Relaxed structures: I-42d AgGaTe2(101) on Fm-3m KBr(100)

2 cells of AgGaTe2(101) on 4 of KBr(100), with [010] along [001]; the film is strained by +3.6% and −3.9% in the plane and −0.3% along its normal. The learned potential PET-MAD placed the film on the substrate, for up to three pairs of terminations. DFT then relaxed up to 6 Å on each side of the interface, with the rest of the substrate held and the rest of the film rigid, and the same atoms of each slab alone.

The interface (16 Ag, 24 Br, 16 Ga, 24 K and 32 Te atoms), relaxed in r2SCAN+rVV10:
112
Lattice="4.6282 4.6282 0 -9.2563 9.2563 0 0 0 53.76" pbc="T T F"
K -2.313 2.314 6.72
K 2.315 2.314 6.72
Br 0 4.626 6.704
K -6.941 6.942 6.72
K -2.313 6.942 6.72
Br -4.628 9.254 6.704
Br 0 9.254 6.704
Br -4.628 13.882 6.704
Br 2.309 2.313 9.985
K -4.617 4.636 9.974
K 0.012 4.636 9.974
Br -2.319 6.941 9.985
Br 2.309 6.941 9.985
K -9.245 9.264 9.974
K -4.617 9.264 9.974
Br -2.319 11.569 9.985
Br 0 0 13.255
K -2.314 2.314 13.255
K 2.314 2.314 13.255
Br -4.628 4.628 13.255
Br 0 4.628 13.255
K -6.942 6.942 13.255
K -2.314 6.942 13.255
Br -4.628 9.256 13.255
K 0 0 16.527
Br -2.314 2.314 16.527
Br 2.314 2.314 16.527
K -4.628 4.628 16.527
K 0 4.628 16.527
Br -6.942 6.942 16.527
Br -2.314 6.942 16.527
K -4.628 9.256 16.527
K -2.361 11.549 19.748
K -2.305 2.33 19.803
Br 0.003 4.65 19.806
Br 4.568 4.598 19.782
Br -4.591 4.672 19.843
K -2.27 6.981 19.827
Br -4.641 9.197 19.802
K -6.976 11.517 19.784
Br -2.452 11.481 22.918
K 4.502 4.51 23.044
K 0.073 4.591 23.047
Br -7.051 11.398 23.009
Br -2.306 2.394 23.067
K -4.527 4.767 23.118
K -4.739 9.188 23.068
Br -2.104 7.053 23.275
Te 2.036 4.657 26.064
Te -5.026 6.895 26.07
Ag -2.383 7.412 26.062
Ag -0.144 0.674 26.697
Ag -2.355 2.406 27.397
Ag -4.375 9.179 27.36
Te -0.361 7.854 27.789
Te -7.075 10.182 27.871
Ga 1.788 3.504 28.359
Ga -5.177 5.808 28.384
Te -0.741 3.791 29.09
Te -3.058 10.75 29.131
Ga -1.15 6.296 29.766
Ga -8.087 8.642 29.77
Te 3.269 4.23 30.407
Te -3.675 6.518 30.404
Ag -1.673 2.237 31.197
Ag -3.987 9.179 31.197
Te 0.277 6.955 31.89
Te -6.665 9.269 31.89
Ag 2.493 2.692 32.587
Ag -4.449 5.006 32.587
Te -0.145 2.954 33.385
Te -2.459 9.896 33.385
Ga -0.351 5.499 33.984
Ga -7.293 7.813 33.984
Te -2.85 5.837 34.683
Te -5.165 12.779 34.683
Ga -0.872 1.395 35.378
Ga -3.187 8.337 35.378
Te 1.214 6.218 35.982
Te -5.729 8.532 35.982
Ag -3.665 4.229 36.778
Ag -5.979 11.171 36.778
Te 0.599 2.004 37.47
Te -1.715 8.947 37.47
Ag 0.501 4.684 38.168
Ag -6.441 6.998 38.168
Te -2.137 4.946 38.966
Te -4.451 11.888 38.966
Ga -0.029 0.549 39.565
Ga -2.343 7.491 39.565
Te 2.1 5.515 40.264
Te -4.843 7.829 40.264
Ga -2.865 3.387 40.959
Ga -5.179 10.329 40.959
Te -0.778 8.21 41.563
Te -7.721 10.524 41.563
Ag 1.242 3.915 42.4
Ag -5.7 6.229 42.4
Te -1.458 4.014 43.067
Te -3.772 10.956 43.067
Ag -1.338 6.692 43.812
Ag -8.28 9.006 43.812
Te 2.89 4.731 44.49
Te -4.053 7.045 44.49
Ga -2.164 2.636 45.209
Ga -4.478 9.579 45.209
Ga 1.61 2.967 45.869
Ga -0.704 9.91 45.869
Te 0.016 7.455 46.111
Te -6.926 9.769 46.111
Te -0.564 3.515 47.062
Te -2.878 10.457 47.062

The strained slab of I-42d AgGaTe2(101) alone (16 Ag, 16 Ga and 32 Te atoms), relaxed in r2SCAN+rVV10:
64
Lattice="4.6282 4.6282 0 -9.2563 9.2563 0 0 0 34.56" pbc="T T F"
Te 2.008 4.582 6.738
Te -4.934 6.896 6.737
Ag -0.145 0.457 7.4
Ag -2.458 7.397 7.4
Ag -2.252 2.268 8.159
Ag -4.565 9.21 8.159
Te -0.214 7.868 8.665
Te -7.156 10.182 8.664
Ga 1.766 3.531 9.087
Ga -5.176 5.846 9.087
Te -0.748 3.8 9.856
Te -3.062 10.742 9.856
Ga -1.16 6.303 10.569
Ga -8.102 8.617 10.569
Te 3.245 4.226 11.16
Te -3.697 6.54 11.16
Ag -1.664 2.246 11.97
Ag -3.978 9.188 11.97
Te 0.286 6.964 12.663
Te -6.656 9.278 12.663
Ag 2.502 2.701 13.361
Ag -4.44 5.015 13.361
Te -0.135 2.963 14.159
Te -2.449 9.905 14.159
Ga -0.342 5.508 14.758
Ga -7.284 7.822 14.758
Te -2.841 5.846 15.456
Te -5.155 12.789 15.456
Ga -0.863 1.404 16.151
Ga -3.177 8.346 16.151
Te 1.223 6.227 16.756
Te -5.719 8.541 16.756
Ag -3.656 4.238 17.551
Ag -5.97 11.18 17.551
Te 0.608 2.014 18.244
Te -1.706 8.956 18.244
Ag 0.51 4.693 18.941
Ag -6.432 7.007 18.941
Te -2.127 4.955 19.74
Te -4.442 11.897 19.74
Ga -0.02 0.558 20.339
Ga -2.334 7.5 20.339
Te 2.109 5.524 21.037
Te -4.833 7.838 21.037
Ga -2.855 3.396 21.732
Ga -5.169 10.338 21.732
Te -0.769 8.219 22.336
Te -7.711 10.533 22.336
Ag 1.252 3.924 23.173
Ag -5.69 6.238 23.173
Te -1.448 4.023 23.84
Te -3.762 10.966 23.84
Ag -1.328 6.701 24.586
Ag -8.271 9.015 24.586
Te 2.899 4.74 25.264
Te -4.043 7.054 25.264
Ga -2.154 2.646 25.982
Ga -4.468 9.588 25.982
Ga 1.619 2.977 26.642
Ga -0.695 9.919 26.642
Te 0.026 7.464 26.885
Te -6.916 9.778 26.885
Te -0.554 3.524 27.836
Te -2.868 10.467 27.836

The interface (16 Ag, 24 Br, 16 Ga, 24 K and 32 Te atoms), relaxed in r2SCAN+rVV10:
112
Lattice="4.6282 4.6282 0 -9.2563 9.2563 0 0 0 53.76" pbc="T T F"
K -2.313 2.314 6.669
K 2.315 2.314 6.669
Br 0 4.626 6.653
K -6.941 6.942 6.669
K -2.313 6.942 6.669
Br -4.628 9.254 6.653
Br 0 9.254 6.653
Br -4.628 13.882 6.653
Br 2.309 2.313 9.934
K -4.617 4.636 9.923
K 0.012 4.636 9.923
Br -2.319 6.941 9.934
Br 2.309 6.941 9.934
K -9.245 9.264 9.923
K -4.617 9.264 9.923
Br -2.319 11.569 9.934
Br 0 0 13.204
K -2.314 2.314 13.204
K 2.314 2.314 13.204
Br -4.628 4.628 13.204
Br 0 4.628 13.204
K -6.942 6.942 13.204
K -2.314 6.942 13.204
Br -4.628 9.256 13.204
K 0 0 16.477
Br -2.314 2.314 16.477
Br 2.314 2.314 16.477
K -4.628 4.628 16.477
K 0 4.628 16.477
Br -6.942 6.942 16.477
Br -2.314 6.942 16.477
K -4.628 9.256 16.477
K -2.298 6.948 19.719
Br -4.653 9.225 19.724
K -6.93 11.574 19.74
K -2.351 11.553 19.745
Br -0.009 0.024 19.768
K -2.287 2.364 19.787
Br -4.623 4.644 19.764
Br 0.046 4.659 19.771
Br -2.256 6.952 22.95
K -4.694 9.159 22.933
K -4.654 4.691 23.023
K 0.106 4.716 23.028
K -9.231 9.271 23.022
Br -6.911 11.543 23.004
Br -2.44 11.508 23.011
Br -2.238 2.485 23.158
Te 2.403 4.663 25.957
Te -4.255 7.038 26.128
Te -0.466 7.627 26.918
Te -7.401 9.877 26.954
Ga 1.992 6.9 27.09
Ga -4.952 9.183 27.269
Ga 1.638 3.071 27.845
Ga -5.31 5.425 27.873
Te -0.904 3.528 28.511
Te -3.211 10.537 28.561
Ag -1.216 6.256 29.21
Ag -8.229 8.627 29.268
Te 2.984 3.807 29.986
Te -3.904 6.106 29.999
Ag -1.694 1.911 30.622
Ag -4.005 8.834 30.611
Te 0.275 6.785 31.491
Te -6.667 9.1 31.491
Ga 2.383 2.389 32.09
Ga -4.56 4.703 32.09
Te -0.116 2.727 32.788
Te -2.431 9.669 32.788
Ga -0.453 5.227 33.484
Ga -7.395 7.541 33.484
Te -2.995 5.421 34.088
Te -5.309 12.364 34.088
Ag -0.931 1.119 34.883
Ag -3.245 8.061 34.883
Te 1.019 5.836 35.576
Te -5.924 8.15 35.576
Ag -3.707 3.887 36.274
Ag -6.021 10.83 36.274
Te 0.597 1.835 37.072
Te -1.717 8.778 37.072
Ga 0.391 4.381 37.671
Ga -6.552 6.695 37.671
Te -2.109 4.719 38.369
Te -4.423 11.661 38.369
Ga -0.131 0.277 39.065
Ga -2.445 7.219 39.065
Te 1.956 5.099 39.669
Te -4.987 7.413 39.669
Ag -2.924 3.111 40.464
Ag -5.238 10.053 40.464
Te -0.973 7.828 41.157
Te -7.916 10.143 41.157
Ag 1.243 3.566 41.855
Ag -5.699 5.88 41.855
Te -1.401 3.843 42.667
Te -3.715 10.786 42.667
Ga -1.619 6.384 43.256
Ga -8.561 8.698 43.256
Te 2.809 4.468 43.963
Te -4.134 6.782 43.963
Ga -2.101 2.35 44.737
Ga -4.415 9.292 44.737
Te -0.07 7.341 45.17
Te -7.012 9.655 45.17
Ag 1.248 2.985 45.653
Ag -1.066 9.927 45.653
Ag -0.589 5.074 46.392
Ag -2.903 12.016 46.392
Te -1.051 2.6 47.1
Te -3.365 9.543 47.1

The strained slab of I-42d AgGaTe2(101) alone (16 Ag, 16 Ga and 32 Te atoms), relaxed in r2SCAN+rVV10:
64
Lattice="4.6282 4.6282 0 -9.2563 9.2563 0 0 0 34.56" pbc="T T F"
Te 2.513 4.699 6.729
Te -4.426 7.012 6.727
Te -0.463 7.594 7.692
Te -7.403 9.907 7.692
Ga 1.984 6.862 7.938
Ga -4.957 9.174 7.937
Ga 1.642 3.1 8.578
Ga -5.299 5.415 8.577
Te -0.898 3.555 9.264
Te -3.212 10.497 9.263
Ag -1.258 6.272 9.984
Ag -8.2 8.585 9.984
Te 3.006 3.813 10.718
Te -3.937 6.127 10.718
Ag -1.693 1.909 11.354
Ag -4.007 8.851 11.353
Te 0.274 6.799 12.223
Te -6.668 9.113 12.223
Ga 2.382 2.403 12.822
Ga -4.56 4.717 12.822
Te -0.117 2.741 13.521
Te -2.431 9.683 13.521
Ga -0.453 5.24 14.216
Ga -7.395 7.554 14.216
Te -2.995 5.435 14.82
Te -5.309 12.377 14.82
Ag -0.932 1.132 15.616
Ag -3.246 8.075 15.616
Te 1.018 5.85 16.308
Te -5.924 8.164 16.308
Ag -3.708 3.901 17.006
Ag -6.022 10.844 17.006
Te 0.596 1.849 17.804
Te -1.718 8.791 17.804
Ga 0.39 4.395 18.403
Ga -6.552 6.709 18.403
Te -2.109 4.733 19.102
Te -4.423 11.675 19.102
Ga -0.131 0.29 19.797
Ga -2.445 7.233 19.797
Te 1.955 5.113 20.401
Te -4.987 7.427 20.401
Ag -2.924 3.124 21.197
Ag -5.238 10.067 21.197
Te -0.974 7.842 21.889
Te -7.916 10.156 21.889
Ag 1.242 3.579 22.587
Ag -5.7 5.893 22.587
Te -1.401 3.857 23.399
Te -3.715 10.799 23.399
Ga -1.62 6.398 23.988
Ga -8.562 8.712 23.988
Te 2.808 4.481 24.696
Te -4.134 6.795 24.696
Ga -2.101 2.364 25.47
Ga -4.415 9.306 25.47
Te -0.071 7.355 25.903
Te -7.013 9.669 25.903
Ag 1.248 2.999 26.386
Ag -1.066 9.941 26.386
Ag -0.59 5.088 27.124
Ag -2.904 12.03 27.124
Te -1.052 2.614 27.832
Te -3.366 9.556 27.832
